Relaxed structures from a DFT study of an N vacancy near the interface of Si3N4 on the polar faces of GaN

They can include metastable forms and reference structures, such as a clean host or a free molecule. Learned potentials proposed many of the starting structures, and made any amorphous part.

A reaction's end (Ga75H23N145Si50, charge +1), relaxed in r2SCAN:
293
Lattice="11.4786 0 0 -0.4415 11.4701 0 -0.2932 -0.2245 23.9293" pbc="T T T"
H 7.246 10.304 0.02
N 10.161 1.23 0.443
N 0.032 6.628 0.547
N 9.185 4.404 0.686
N 1.686 0.431 0.843
N 6.995 1.966 0.797
N 3.841 2.712 0.84
N 0.763 3.565 0.839
N 6.134 4.981 0.764
N 2.167 8.856 0.833
N 10.539 9.634 0.784
N 4.306 11.088 0.78
N 3.057 5.775 0.867
N 8.306 7.356 0.927
N 5.265 8.078 0.894
N 7.419 10.403 1.01
Ga 8.739 2.499 1.248
Ga 10.135 7.84 1.349
Ga 9.233 10.972 1.315
Ga 6.531 0.274 1.445
Ga 0.403 1.678 1.358
Ga 5.693 3.171 1.406
Ga 10.952 4.874 1.42
Ga 4.752 6.261 1.411
Ga 1.784 7.029 1.365
Ga 0.841 10.182 1.386
Ga 3.374 0.899 1.452
Ga 2.584 4.084 1.464
Ga 7.847 5.561 1.459
Ga 3.917 9.337 1.49
Ga 6.999 8.614 1.557
N 0.355 1.743 3.338
N 8.796 2.507 3.27
N 10.967 4.835 3.342
N 10.105 7.849 3.314
N 9.22 10.939 3.298
N 6.532 0.199 3.4
N 3.473 0.949 3.404
N 5.654 3.261 3.368
N 2.569 4.003 3.409
N 7.876 5.551 3.382
N 4.814 6.318 3.384
N 1.691 7.091 3.354
N 3.907 9.366 3.412
N 0.813 10.124 3.364
N 7.002 8.614 3.464
Ga 1.681 0.452 3.983
Ga 10.091 1.239 3.988
Ga 7.012 1.998 3.954
Ga 3.901 2.735 4.023
Ga 0.802 3.51 3.995
Ga 9.211 4.269 3.979
Ga 6.101 5.031 4.014
Ga 3.023 5.808 3.978
Ga -0.053 6.604 4.015
Ga 8.351 7.337 4.015
Ga 2.12 8.863 4.018
Ga 10.529 9.649 3.974
Ga 7.455 10.431 4
Ga 5.226 8.085 4.051
Ga 4.343 11.159 4.051
N 7.007 1.992 5.93
N 9.216 4.278 5.937
N 3.018 5.809 5.949
N 10.525 9.651 5.943
N 1.685 0.46 5.961
N 10.091 1.227 5.957
N 3.901 2.745 5.977
N 0.806 3.513 5.957
N 6.113 5.035 5.959
N -0.068 6.587 5.97
N 8.341 7.349 5.964
N 5.221 8.098 5.989
N 2.125 8.877 5.973
N 7.452 10.42 5.958
N 4.34 11.163 5.998
Ga 6.556 0.215 6.592
Ga 3.444 0.969 6.616
Ga 0.378 1.733 6.619
Ga 8.761 2.496 6.58
Ga 5.672 3.246 6.586
Ga 2.576 4.024 6.591
Ga 10.981 4.793 6.589
Ga 7.881 5.553 6.553
Ga 4.782 6.3 6.589
Ga 1.711 7.088 6.593
Ga 10.102 7.881 6.598
Ga 6.995 8.633 6.562
Ga 3.89 9.376 6.603
Ga 0.808 10.156 6.614
Ga 9.211 10.918 6.603
N 8.758 2.505 8.539
N 5.666 3.242 8.544
N 7.877 5.566 8.498
N 4.786 6.288 8.54
N 1.713 7.091 8.547
N 6.981 8.639 8.512
N 3.882 9.365 8.547
N 6.543 0.203 8.56
N 3.441 0.97 8.577
N 0.386 1.729 8.599
N 2.578 4.018 8.553
N 10.997 4.801 8.553
N 10.105 7.909 8.57
N 0.813 10.155 8.599
N 9.208 10.918 8.576
Ga 9.208 4.305 9.117
Ga -0.051 6.605 9.142
Ga 8.309 7.362 9.079
Ga 5.216 8.085 9.121
Ga 10.083 1.239 9.195
Ga 6.993 1.986 9.185
Ga 3.897 2.752 9.209
Ga 0.839 3.513 9.232
Ga 6.124 5.02 9.15
Ga 3.016 5.795 9.189
Ga 2.131 8.864 9.221
Ga 7.434 10.407 9.18
Ga 4.315 11.147 9.169
Ga 1.707 0.45 9.284
Ga 10.543 9.699 9.259
N 9.214 4.357 11.048
N 8.306 7.397 11.008
N 10.058 1.255 11.14
N 6.152 4.993 11.115
N 3.008 5.79 11.135
N -0.067 6.662 11.108
N 5.214 8.044 11.057
N 4.273 11.099 11.11
N 6.999 1.971 11.158
N 3.899 2.757 11.168
N 0.835 3.526 11.231
N 2.139 8.835 11.185
N 7.419 10.402 11.154
N 1.713 0.426 11.278
N 10.543 9.749 11.366
Ga 10.98 4.86 11.644
Ga 10.045 7.923 11.579
Ga 6.468 0.169 11.714
Ga 8.773 2.585 11.702
Ga 7.885 5.632 11.677
Ga 4.795 6.25 11.704
Ga 6.943 8.609 11.679
Ga 3.925 9.293 11.745
Ga 5.668 3.22 11.772
Ga 1.717 7.053 11.827
Ga 3.491 0.97 11.862
Ga 0.348 1.715 11.855
Ga 2.608 4.044 11.923
Ga 9.1 11.027 11.88
Ga 0.936 10.104 12.024
H 9.173 8.443 13.281
H 0.188 1.535 13.392
N 6.092 0 13.544
H 3.782 1.125 13.45
N 8.933 3.021 13.554
N 10.894 5.18 13.59
N 8.277 5.928 13.563
N 5.002 6.082 13.606
N 6.81 8.311 13.565
H 10.705 7.737 13.747
N 2.947 4.228 13.8
N 1.641 7.008 13.771
N 4.041 8.709 13.756
N 9.014 0.029 13.921
N 5.573 3.134 13.853
H 0.036 4.449 13.991
N 1.51 9.746 13.969
H 6.546 3.366 14.086
Si 9.219 4.639 14.086
Si 8.241 7.557 14.077
H 4.299 9.641 14.121
Si 5.405 7.601 14.215
Si 0.07 6.694 14.338
Si 4.545 4.624 14.355
H 0.459 2.62 14.477
Si 2.433 8.336 14.505
H 9.316 11.017 14.479
Si 5.561 1.327 14.565
Si 6.95 11.204 14.617
Si 8.814 1.759 14.704
N 0.56 3.369 15.168
N 7.237 1.4 15.264
Si 2.188 3.868 15.279
Si 0.887 10.579 15.257
N 1.52 0.787 15.495
N 9.232 4.37 15.744
N 10.662 10.632 15.672
N 8.53 7.935 15.762
N 4.65 0.433 15.904
N 10.082 1.838 15.9
N 3.383 2.709 15.851
N 5.707 7.646 15.915
N 6.596 10.185 15.916
N -0.326 6.75 16.029
N 4.714 4.811 16.083
Si 10.615 3.452 16.181
N 2.824 8.037 16.193
Si -0.114 0.798 16.271
Si 3.017 1.151 16.288
H 9.094 5.142 16.384
N 1.963 5.226 16.402
Si 7.057 8.606 16.422
Si 9.838 7.579 16.86
Si 4.397 7.92 16.934
N 1.293 10.019 16.897
Si 5.276 10.859 16.926
Si 4.547 3.321 16.987
H 6.431 2.045 17.064
Si 3.464 5.378 17.204
Si 0.526 5.706 17.197
Si -0.36 10.197 17.301
N 4.262 9.571 17.549
N 11.078 4.183 17.627
Si 2.519 9.162 17.614
N 5.703 2.341 17.72
H 6.817 6.03 17.815
N 2.583 1.34 17.929
N 10.316 8.899 17.922
N -0.15 0.315 17.993
N 9.4 6.431 18.046
N 4.082 6.676 18.109
N 7.114 8.754 18.134
N 6.866 0.11 18.171
N 3.503 3.985 18.197
H 2.041 0.602 18.352
N 0.617 6.727 18.601
H 8.727 2.122 18.683
Si 7.932 5.98 18.773
Si 2.675 2.718 18.942
Si 7.386 10.35 18.875
N 9.638 2.188 19.13
Si 10.06 3.864 19.068
Si 5.924 1.263 19.157
N 8.36 4.419 19.325
N 2.113 8.836 19.339
Si 10.367 0.672 19.425
Si 10.565 6.496 19.358
N 8.992 10.653 19.494
Si 10.118 9.277 19.634
Si 6.512 8.113 19.711
Si 4.286 6.261 19.836
N 4.986 -0.076 19.951
N 1.301 3.018 19.967
Si 1.612 7.257 19.96
N 3.821 2.287 20.12
N 10.926 4.966 20.076
N 5.435 4.888 20.168
N 7.509 6.846 20.227
N 2.573 5.849 20.28
N 9.902 7.752 20.302
N 4.905 7.912 20.269
N 6.649 9.74 20.306
N 6.412 2.466 20.368
Si 7.12 4.036 20.435
N 2.148 0.309 20.51
Si 1.127 4.643 20.619
N -0.023 9.877 20.583
Si 1.725 10.054 20.586
Si 3.783 0.727 20.799
Si 4.904 3.353 20.759
Si 4.788 9.725 20.802
N 10.995 0.923 21.136
Si 1.135 1.587 21.06
H -0.388 10.688 21.102
Si 8.7 7.356 21.464
H 0.165 8.226 21.526
N 0.708 7.363 21.57
N 3.146 9.868 21.675
Si 7.268 10.081 21.912
N 8.37 0.273 22.14
N 7.368 4.3 22.172
N 0.774 4.822 22.325
N 8.212 8.732 22.31
N 4.522 3.628 22.415
N 9.551 6.019 22.361
N 5.539 10.137 22.399
H 7.566 0.813 22.483
N 4.084 0.931 22.474
Si 9.806 1.25 22.501
N 1.679 2.293 22.54
N 10.123 3.025 22.519
H 5.495 6.115 22.562
Si -0.16 6.232 22.655
Si 8.972 4.389 22.838
Si 5.79 4.719 22.944
Si 3.433 2.398 23.049
Si 0.383 3.344 23.046
Si 4.06 10.819 22.96
H 1.93 8.63 23.74
H 10.177 9.394 23.692
H 7.96 7.284 23.845
H 5.011 7.909 23.804

A reaction's end (Ga75H23N145Si50, charge +1), relaxed in HSE06:
293
Lattice="11.4786 0 0 -0.4415 11.4701 0 -0.2932 -0.2245 23.9293" pbc="T T T"
H 7.26 10.289 0.021
N 10.165 1.231 0.446
N 0.033 6.63 0.536
N 9.188 4.406 0.683
N 6.999 1.962 0.819
N 3.846 2.712 0.838
N 0.767 3.566 0.834
N 6.137 4.98 0.765
N 2.17 8.855 0.841
N 10.542 9.634 0.795
N 4.311 11.085 0.771
N 1.69 0.43 0.861
N 3.06 5.774 0.888
N 8.31 7.356 0.931
N 5.27 8.076 0.905
N 7.424 10.397 1.009
Ga 8.744 2.498 1.254
Ga 9.235 10.969 1.323
Ga 6.536 0.265 1.448
Ga 0.408 1.68 1.361
Ga 5.697 3.171 1.411
Ga 10.955 4.873 1.415
Ga 4.757 6.259 1.422
Ga 1.784 7.027 1.368
Ga 10.139 7.839 1.355
Ga 0.844 10.18 1.398
Ga 3.381 0.898 1.452
Ga 2.587 4.08 1.468
Ga 7.851 5.56 1.461
Ga 3.921 9.336 1.495
Ga 7.004 8.611 1.567
N 0.357 1.736 3.341
N 8.802 2.5 3.275
N 10.969 4.827 3.339
N 10.108 7.84 3.319
N 9.222 10.931 3.305
N 6.537 0.187 3.405
N 3.479 0.941 3.405
N 5.657 3.255 3.373
N 2.572 3.994 3.412
N 7.879 5.544 3.384
N 4.819 6.311 3.394
N 1.692 7.084 3.357
N 3.912 9.358 3.417
N 0.816 10.116 3.372
N 7.007 8.606 3.472
Ga 1.685 0.445 3.984
Ga 10.094 1.229 3.994
Ga 7.015 1.988 3.954
Ga 3.904 2.726 4.026
Ga 0.804 3.503 3.997
Ga 9.214 4.262 3.983
Ga 6.106 5.023 4.022
Ga 3.025 5.8 3.979
Ga -0.05 6.594 4.019
Ga 8.354 7.327 4.021
Ga 2.123 8.855 4.025
Ga 10.532 9.64 3.981
Ga 7.46 10.42 4.013
Ga 5.232 8.078 4.061
Ga 4.347 11.151 4.056
N 7.009 1.976 5.932
N 9.216 4.265 5.941
N 10.528 9.634 5.946
N 1.688 0.444 5.965
N 10.094 1.209 5.963
N 3.903 2.731 5.979
N 0.808 3.5 5.957
N 6.118 5.022 5.968
N 3.021 5.796 5.951
N -0.066 6.571 5.971
N 8.344 7.333 5.968
N 5.229 8.087 6
N 2.129 8.864 5.98
N 7.457 10.402 5.971
N 4.344 11.149 6.003
Ga 6.561 0.198 6.596
Ga 3.446 0.953 6.618
Ga 0.381 1.719 6.618
Ga 8.763 2.479 6.581
Ga 5.674 3.231 6.586
Ga 2.578 4.012 6.592
Ga 10.981 4.778 6.592
Ga 7.885 5.542 6.566
Ga 4.784 6.289 6.594
Ga 1.711 7.074 6.596
Ga 10.104 7.865 6.603
Ga 7.006 8.613 6.582
Ga 3.895 9.362 6.611
Ga 0.806 10.139 6.623
Ga 9.219 10.897 6.618
N 8.759 2.478 8.54
N 5.666 3.222 8.543
N 7.881 5.553 8.514
N 4.787 6.276 8.546
N 1.711 7.073 8.548
N 7.001 8.611 8.538
N 6.548 0.181 8.564
N 3.443 0.95 8.579
N 0.389 1.712 8.596
N 2.579 4.004 8.555
N 10.993 4.777 8.554
N 10.108 7.883 8.563
N 3.89 9.344 8.556
N 0.805 10.129 8.608
N 9.22 10.886 8.592
Ga 9.205 4.279 9.118
Ga 6.122 5.001 9.146
Ga -0.059 6.586 9.145
Ga 8.34 7.34 9.127
Ga 5.231 8.068 9.132
Ga 10.089 1.212 9.189
Ga 6.992 1.966 9.182
Ga 3.896 2.734 9.207
Ga 0.839 3.494 9.228
Ga 3.014 5.783 9.189
Ga 2.132 8.847 9.218
Ga 7.441 10.388 9.189
Ga 4.318 11.129 9.173
Ga 1.704 0.426 9.278
Ga 10.541 9.643 9.301
N 10.067 1.226 11.136
N 9.199 4.316 11.05
N 6.135 4.967 11.105
N 3.008 5.785 11.141
N -0.066 6.608 11.088
N 8.353 7.354 11.067
N 5.243 8.032 11.074
N 4.277 11.079 11.115
N 6.991 1.951 11.155
N 3.891 2.739 11.167
N 0.836 3.503 11.232
N 2.141 8.819 11.184
N 7.424 10.385 11.17
N 1.709 0.402 11.265
N 10.535 9.675 11.392
Ga 10.966 4.821 11.626
Ga 6.468 0.153 11.721
Ga 8.769 2.54 11.695
Ga 7.864 5.585 11.68
Ga 4.797 6.238 11.699
Ga 6.99 8.577 11.684
Ga 3.93 9.271 11.735
Ga 0.355 1.692 11.849
Ga 5.659 3.2 11.767
Ga 1.689 7.036 11.796
Ga 10.086 7.82 11.821
Ga 3.484 0.947 11.858
Ga 2.608 4.035 11.916
Ga 9.118 10.996 11.862
Ga 0.929 10.089 12.016
H 3.732 1.114 13.447
H 0.207 1.514 13.394
N 8.931 2.958 13.545
N 6.093 0.041 13.556
N 10.794 5.17 13.568
N 8.105 5.758 13.611
N 5.02 6.092 13.598
N 6.974 8.261 13.576
H 9.76 9.368 13.64
N 1.403 7.127 13.729
N 4.053 8.678 13.74
N 2.941 4.287 13.794
N 8.988 0.086 13.946
N 5.559 3.138 13.862
H -0.022 4.504 14.019
N 1.542 9.801 13.978
H 6.529 3.38 14.084
Si 9.164 4.553 14.076
Si 8.339 7.363 14.127
H 4.265 9.613 14.119
Si -0.189 6.762 14.232
Si 5.478 7.602 14.191
H 9.985 9.607 14.31
Si 4.544 4.644 14.356
H 0.456 2.65 14.464
Si 2.386 8.345 14.493
H 9.288 11.094 14.493
Si 5.572 1.358 14.588
Si 6.94 11.239 14.632
Si 8.811 1.757 14.738
N 0.55 3.411 15.141
N 7.226 1.421 15.306
Si 2.179 3.912 15.266
Si 0.921 10.618 15.278
N 1.525 0.825 15.517
N 9.212 4.331 15.739
N 10.698 10.662 15.712
N 3.372 2.748 15.842
N 8.522 7.912 15.78
N 4.648 0.467 15.908
N 10.1 1.848 15.916
N 5.718 7.655 15.895
N 6.591 10.197 15.91
N -0.4 6.803 15.968
N 4.698 4.839 16.084
Si 10.62 3.464 16.175
N 2.819 8.045 16.168
Si -0.095 0.821 16.302
Si 3.025 1.191 16.292
H 9.046 5.111 16.36
N 1.946 5.265 16.387
Si 7.055 8.62 16.407
Si 9.82 7.605 16.886
Si 4.397 7.929 16.899
N 1.32 10.047 16.909
Si 5.275 10.878 16.92
Si 4.532 3.351 16.987
H 6.409 2.062 17.06
Si 0.495 5.755 17.146
Si 3.44 5.403 17.198
Si -0.328 10.219 17.331
N 4.265 9.575 17.519
N 11.072 4.229 17.604
Si 2.534 9.165 17.608
N 5.682 2.36 17.716
H 6.818 6.052 17.822
N 2.592 1.373 17.93
N 10.319 8.925 17.927
N -0.124 0.335 18.019
N 9.401 6.445 18.058
N 4.069 6.704 18.092
N 7.116 8.777 18.123
N 6.849 0.128 18.165
N 3.491 4.015 18.197
H 2.069 0.625 18.357
N 0.604 6.763 18.561
H 8.724 2.158 18.744
Si 7.934 5.998 18.781
Si 2.68 2.741 18.947
Si 7.379 10.373 18.865
Si 5.902 1.287 19.149
N 9.664 2.219 19.119
Si 10.07 3.898 19.053
N 8.366 4.438 19.33
N 2.118 8.848 19.329
Si 10.375 0.696 19.433
Si 10.571 6.523 19.357
N 8.988 10.683 19.486
Si 10.11 9.303 19.635
Si 6.513 8.132 19.698
Si 4.284 6.281 19.817
N 4.984 -0.063 19.942
Si 1.605 7.27 19.929
N 1.307 3.037 19.97
N 3.831 2.296 20.114
N 10.942 4.993 20.062
N 5.431 4.908 20.169
N 7.505 6.864 20.227
N 4.906 7.932 20.249
N 2.566 5.867 20.256
N 9.895 7.776 20.299
N 6.65 9.757 20.296
N 6.411 2.489 20.355
Si 7.118 4.059 20.434
N 2.148 0.324 20.5
Si 1.133 4.664 20.613
N -0.018 9.894 20.573
Si 1.729 10.068 20.573
Si 3.783 0.734 20.797
Si 4.908 3.367 20.758
Si 4.791 9.744 20.789
N 11.001 0.935 21.142
Si 1.141 1.604 21.056
H -0.375 10.706 21.093
N 0.694 7.363 21.534
Si 8.696 7.371 21.46
H 0.151 8.223 21.487
N 3.151 9.89 21.657
Si 7.27 10.094 21.902
N 8.379 0.279 22.144
N 7.37 4.309 22.169
N 0.775 4.832 22.317
N 8.205 8.743 22.305
N 4.527 3.632 22.413
N 9.548 6.027 22.352
N 5.54 10.15 22.384
H 7.575 0.821 22.477
N 4.084 0.938 22.471
Si 9.813 1.257 22.512
N 1.685 2.305 22.537
N 10.128 3.032 22.522
H 5.493 6.116 22.565
Si -0.166 6.236 22.641
Si 8.975 4.396 22.837
Si 5.793 4.72 22.945
Si 3.436 2.404 23.046
Si 0.386 3.353 23.042
Si 4.064 10.827 22.951
H 10.182 9.395 23.705
H 5.017 7.901 23.817
H 1.931 8.634 23.75
H 7.966 7.284 23.851

A reaction's end (Ga75H23N145Si50, charge +1), relaxed in HSE06:
293
Lattice="11.4786 0 0 -0.4415 11.4701 0 -0.2932 -0.2245 23.9293" pbc="T T T"
H 7.248 10.299 0.021
N 10.162 1.229 0.443
N 0.029 6.628 0.54
N 9.186 4.404 0.682
N 6.996 1.964 0.816
N 3.841 2.712 0.837
N 0.763 3.564 0.834
N 6.134 4.98 0.761
N 2.166 8.856 0.84
N 10.539 9.634 0.793
N 4.308 11.084 0.773
N 1.687 0.431 0.863
N 3.056 5.775 0.887
N 8.308 7.357 0.929
N 5.267 8.077 0.901
N 7.42 10.4 1.009
Ga 8.741 2.499 1.249
Ga 9.232 10.971 1.319
Ga 6.532 0.269 1.447
Ga 0.404 1.68 1.359
Ga 5.693 3.172 1.406
Ga 10.953 4.874 1.414
Ga 4.754 6.26 1.415
Ga 1.78 7.029 1.367
Ga 10.136 7.839 1.353
Ga 0.841 10.181 1.395
Ga 3.379 0.899 1.45
Ga 2.583 4.08 1.465
Ga 7.848 5.561 1.455
Ga 3.917 9.336 1.493
Ga 7.001 8.613 1.562
N 0.354 1.743 3.34
N 8.798 2.506 3.272
N 10.968 4.834 3.338
N 10.105 7.847 3.319
N 9.22 10.938 3.302
N 6.533 0.195 3.402
N 3.476 0.947 3.404
N 5.654 3.261 3.369
N 2.569 3.999 3.41
N 7.877 5.55 3.38
N 4.815 6.316 3.388
N 1.689 7.09 3.356
N 3.908 9.364 3.414
N 0.812 10.122 3.371
N 7.003 8.613 3.469
Ga 1.682 0.452 3.98
Ga 10.091 1.238 3.989
Ga 7.013 1.997 3.95
Ga 3.902 2.733 4.023
Ga 0.801 3.51 3.995
Ga 9.212 4.268 3.978
Ga 6.103 5.029 4.015
Ga 3.023 5.806 3.975
Ga -0.053 6.601 4.017
Ga 8.351 7.334 4.017
Ga 2.121 8.861 4.021
Ga 10.528 9.647 3.978
Ga 7.455 10.429 4.004
Ga 5.227 8.083 4.053
Ga 4.344 11.158 4.053
N 7.007 1.989 5.929
N 9.217 4.277 5.937
N 3.018 5.806 5.948
N 10.525 9.648 5.946
N 1.686 0.458 5.96
N 10.091 1.225 5.958
N 3.902 2.742 5.978
N 0.806 3.511 5.956
N 6.114 5.032 5.96
N -0.068 6.585 5.971
N 8.341 7.346 5.967
N 5.222 8.096 5.991
N 2.126 8.874 5.975
N 7.452 10.418 5.96
N 4.341 11.161 6
Ga 6.557 0.213 6.592
Ga 3.444 0.966 6.615
Ga 0.378 1.731 6.617
Ga 8.761 2.494 6.579
Ga 5.673 3.244 6.586
Ga 2.577 4.022 6.589
Ga 10.98 4.79 6.588
Ga 7.881 5.55 6.555
Ga 4.782 6.298 6.589
Ga 1.712 7.084 6.592
Ga 10.102 7.878 6.599
Ga 6.996 8.63 6.564
Ga 3.891 9.374 6.604
Ga 0.809 10.154 6.612
Ga 9.211 10.916 6.604
N 8.758 2.502 8.539
N 5.667 3.239 8.544
N 7.878 5.563 8.5
N 4.787 6.285 8.541
N 1.714 7.087 8.546
N 6.981 8.637 8.515
N 3.883 9.361 8.549
N 6.544 0.201 8.56
N 3.443 0.966 8.577
N 0.386 1.726 8.597
N 2.579 4.016 8.551
N 10.997 4.797 8.553
N 10.105 7.905 8.574
N 0.814 10.15 8.596
N 9.208 10.916 8.577
Ga 9.208 4.302 9.118
Ga -0.049 6.6 9.139
Ga 8.308 7.358 9.08
Ga 5.217 8.081 9.123
Ga 10.083 1.237 9.193
Ga 6.993 1.983 9.184
Ga 3.898 2.749 9.207
Ga 0.84 3.509 9.228
Ga 6.124 5.016 9.152
Ga 3.017 5.792 9.189
Ga 2.131 8.86 9.218
Ga 7.433 10.405 9.182
Ga 4.317 11.144 9.17
Ga 1.707 0.446 9.279
Ga 10.543 9.698 9.255
N 9.216 4.352 11.05
N 8.307 7.393 11.011
N 10.058 1.251 11.139
N 6.154 4.987 11.118
N 3.009 5.787 11.135
N -0.066 6.654 11.106
N 5.216 8.039 11.06
N 4.276 11.092 11.111
N 6.999 1.969 11.158
N 3.9 2.752 11.166
N 0.837 3.524 11.226
N 2.138 8.83 11.184
N 7.418 10.399 11.159
N 1.712 0.419 11.268
N 10.542 9.743 11.363
Ga 10.981 4.854 11.642
Ga 10.049 7.916 11.562
Ga 6.468 0.169 11.718
Ga 8.773 2.58 11.702
Ga 7.888 5.627 11.679
Ga 4.797 6.244 11.707
Ga 6.945 8.604 11.684
Ga 3.924 9.285 11.74
Ga 0.352 1.711 11.845
Ga 5.667 3.215 11.771
Ga 1.716 7.049 11.826
Ga 3.489 0.963 11.858
Ga 2.611 4.04 11.921
Ga 9.101 11.023 11.875
Ga 0.935 10.101 12.018
H 9.167 8.456 13.294
H 3.743 1.11 13.448
H 0.198 1.53 13.389
N 6.098 0.023 13.552
N 8.931 3.02 13.554
N 10.9 5.168 13.591
N 8.288 5.928 13.561
N 5.005 6.071 13.609
N 6.806 8.3 13.569
H 10.683 7.72 13.742
N 2.944 4.231 13.802
N 1.63 7.013 13.771
N 4.037 8.701 13.754
N 9.014 0.036 13.928
N 5.569 3.126 13.864
H 0.038 4.441 13.994
N 1.506 9.744 13.969
H 6.54 3.364 14.091
Si 9.226 4.636 14.082
Si 8.242 7.555 14.078
H 4.297 9.627 14.123
Si 5.401 7.592 14.216
Si 0.062 6.686 14.336
Si 4.539 4.617 14.362
H 0.472 2.614 14.494
Si 2.427 8.336 14.505
H 9.314 11.028 14.486
Si 5.58 1.341 14.584
Si 6.952 11.214 14.624
Si 8.823 1.762 14.709
N 0.567 3.367 15.178
N 7.247 1.404 15.279
Si 2.191 3.877 15.285
Si 0.891 10.579 15.259
N 1.526 0.786 15.5
N 9.239 4.367 15.739
N 10.668 10.638 15.673
N 8.525 7.932 15.765
N 4.656 0.448 15.906
N 10.093 1.841 15.898
N 3.384 2.716 15.851
N 5.704 7.646 15.914
N 6.594 10.188 15.916
N -0.334 6.747 16.026
N 4.704 4.812 16.088
Si 10.62 3.453 16.181
N 2.823 8.038 16.193
Si -0.104 0.8 16.273
Si 3.022 1.158 16.288
H 9.098 5.136 16.381
N 1.957 5.23 16.408
Si 7.052 8.608 16.418
Si 9.835 7.578 16.86
Si 4.396 7.925 16.932
N 1.292 10.018 16.896
Si 5.277 10.865 16.926
Si 4.539 3.324 16.992
H 6.42 2.041 17.068
Si 3.457 5.382 17.208
Si 0.514 5.708 17.197
Si -0.36 10.199 17.3
N 4.257 9.576 17.539
N 11.072 4.19 17.627
Si 2.518 9.161 17.608
N 5.692 2.339 17.721
H 6.817 6.038 17.819
N 2.581 1.35 17.926
N 10.313 8.899 17.916
N -0.147 0.315 17.992
N 9.402 6.43 18.047
N 4.078 6.682 18.108
N 7.108 8.76 18.131
N 6.853 0.115 18.172
N 3.502 3.991 18.204
H 2.039 0.611 18.347
N 0.613 6.731 18.597
H 8.721 2.133 18.72
Si 7.935 5.985 18.775
Si 2.68 2.719 18.946
Si 7.38 10.355 18.869
N 9.648 2.196 19.127
Si 10.062 3.872 19.066
Si 5.908 1.27 19.158
N 8.362 4.425 19.33
N 2.116 8.835 19.333
Si 10.371 0.675 19.423
Si 10.565 6.501 19.359
N 8.99 10.659 19.483
Si 10.115 9.282 19.624
Si 6.511 8.116 19.705
Si 4.285 6.266 19.832
N 4.987 -0.077 19.951
N 1.31 3.025 19.971
Si 1.608 7.258 19.951
N 3.833 2.277 20.113
N 10.931 4.972 20.074
N 5.433 4.893 20.176
N 7.507 6.849 20.226
N 2.571 5.855 20.275
N 9.897 7.759 20.298
N 4.906 7.918 20.262
N 6.649 9.743 20.302
N 6.411 2.476 20.361
Si 7.115 4.048 20.435
N 2.146 0.312 20.502
Si 1.13 4.652 20.617
N -0.021 9.881 20.567
Si 1.726 10.056 20.573
Si 3.781 0.718 20.8
Si 4.906 3.351 20.759
Si 4.791 9.732 20.795
N 10.998 0.924 21.136
Si 1.138 1.592 21.056
H -0.382 10.691 21.084
Si 8.697 7.359 21.459
H 0.15 8.217 21.499
N 0.697 7.359 21.552
N 3.149 9.882 21.661
Si 7.27 10.08 21.906
N 8.379 0.266 22.143
N 7.368 4.302 22.171
N 0.773 4.823 22.322
N 8.205 8.728 22.307
N 4.523 3.623 22.413
N 9.548 6.019 22.355
N 5.54 10.139 22.391
H 7.572 0.812 22.464
N 4.079 0.93 22.474
Si 9.811 1.248 22.505
N 1.68 2.295 22.539
N 10.125 3.024 22.521
H 5.488 6.111 22.56
Si -0.167 6.229 22.645
Si 8.973 4.389 22.836
Si 5.789 4.715 22.939
Si 3.432 2.397 23.045
Si 0.381 3.345 23.042
Si 4.062 10.82 22.953
H 1.927 8.633 23.749
H 10.179 9.394 23.704
H 7.966 7.29 23.849
H 5.014 7.906 23.813
